Relaxed surfaces of TlRh2O4 (Pmmn)

Miller indices refer to the conventional cell with roughly a = 6.2 Å, b = 12.6 Å, c = 5.3 Å. A slab's termination, or an adsorbate's site, needn't be the most stable one. Unless it was free, the lattice is the bulk crystal's, which may come from another functional.

A (010) slab with Cl added as an adsorbate (1 Cl, 32 O, 16 Rh and 8 Tl atoms), relaxed in RPBE with the first 30 atoms held:
57
Lattice="5.4151 6.2605 0 -5.4151 6.2605 0 0 0 27.7194" pbc="T T F"
Tl -1.805 4.695 6.348
Tl 3.611 4.695 6.348
O -0.911 3.143 8.28
O -3.586 4.695 8.277
O 1.829 4.695 8.277
O -0.911 6.248 8.28
O 4.504 6.248 8.28
O -0.911 9.403 8.28
O -3.614 7.826 8.374
O 1.801 7.826 8.374
Rh -0.005 1.565 9.271
Rh 2.706 3.128 9.288
Rh 0.007 4.695 9.269
Rh -2.709 6.263 9.288
Rh 2.706 6.263 9.288
Rh -0.005 7.826 9.271
Rh 2.706 9.388 9.288
Rh 0.007 10.956 9.269
O -1.797 4.695 10.237
O 3.618 4.695 10.237
O 0.902 3.134 10.263
O -4.513 6.257 10.263
O 0.902 6.257 10.263
O -1.82 7.826 10.262
O 3.595 7.826 10.262
O 0.902 9.394 10.263
Tl -0.278 4.695 12.61
Tl -3.333 7.826 12.61
Tl 2.082 7.826 12.61
Tl -0.278 10.956 12.61
O -4.513 6.17 14.949
O -1.811 7.731 14.944
O 3.604 7.726 14.945
O 0.902 9.294 14.949
O 0.892 3.043 14.98
O -1.793 4.599 14.976
O 3.606 4.599 14.974
O 0.892 6.159 14.978
Rh -0.009 1.464 15.935
Rh -2.707 6.168 15.933
Rh -0.009 7.738 15.934
Rh 2.709 9.291 15.935
Rh -0.001 4.601 15.986
Rh 2.708 6.167 15.952
Rh -2.706 9.291 15.953
Rh 0 10.861 15.964
O -3.599 4.6 16.847
O -0.91 3.012 16.938
O 1.816 4.599 16.862
O -0.911 6.19 16.936
O 4.514 6.173 16.884
O -3.618 7.719 16.884
O 1.796 7.739 16.883
O -0.901 9.288 16.885
Tl -1.611 2.118 19.389
Tl -1.611 7.104 19.38
Cl -1.619 4.612 20.755

A (010) slab (32 O, 16 Rh and 8 Tl atoms), relaxed in RPBE with the first 30 atoms held:
56
Lattice="5.4151 6.2605 0 -5.4151 6.2605 0 0 0 27.7194" pbc="T T F"
Tl -0.02 1.565 6.318
Tl -0.02 7.826 6.318
O -0.896 3.114 8.286
O -0.896 6.277 8.286
O 4.519 6.277 8.286
O -3.639 7.826 8.29
O 1.777 7.826 8.29
O -0.896 9.374 8.286
O -3.597 4.695 8.353
O 1.818 4.695 8.353
Rh 0.009 4.695 9.249
Rh 0.009 10.956 9.249
Rh -0.009 1.565 9.335
Rh 2.705 3.13 9.264
Rh -2.71 6.261 9.264
Rh 2.705 6.261 9.264
Rh -0.009 7.826 9.335
Rh 2.705 9.39 9.264
O -1.797 4.695 10.237
O 3.618 4.695 10.237
O 0.902 3.134 10.263
O -4.513 6.257 10.263
O 0.902 6.257 10.263
O -1.82 7.826 10.262
O 3.595 7.826 10.262
O 0.902 9.394 10.263
Tl -0.278 4.695 12.61
Tl -3.333 7.826 12.61
Tl 2.082 7.826 12.61
Tl -0.278 10.956 12.61
O 0.876 3.117 14.969
O -1.812 4.695 14.959
O 3.604 4.696 14.959
O -4.54 6.274 14.969
O 0.875 6.275 14.969
O -1.819 7.826 14.964
O 3.594 7.826 14.962
O 0.875 9.377 14.969
Rh 2.691 3.128 15.929
Rh -0.016 4.695 15.948
Rh -2.724 6.263 15.929
Rh 2.691 6.263 15.928
Rh 2.691 9.388 15.928
Rh -0.016 10.956 15.948
Rh -0.022 1.565 15.963
Rh -0.021 7.826 15.965
O -0.932 3.15 16.944
O -3.608 4.696 16.932
O 1.807 4.695 16.932
O -0.932 6.24 16.947
O 4.484 6.24 16.944
O -3.623 7.826 16.851
O 1.793 7.826 16.851
O -0.932 9.412 16.947
Tl -1.839 4.696 18.874
Tl 3.576 4.695 18.874
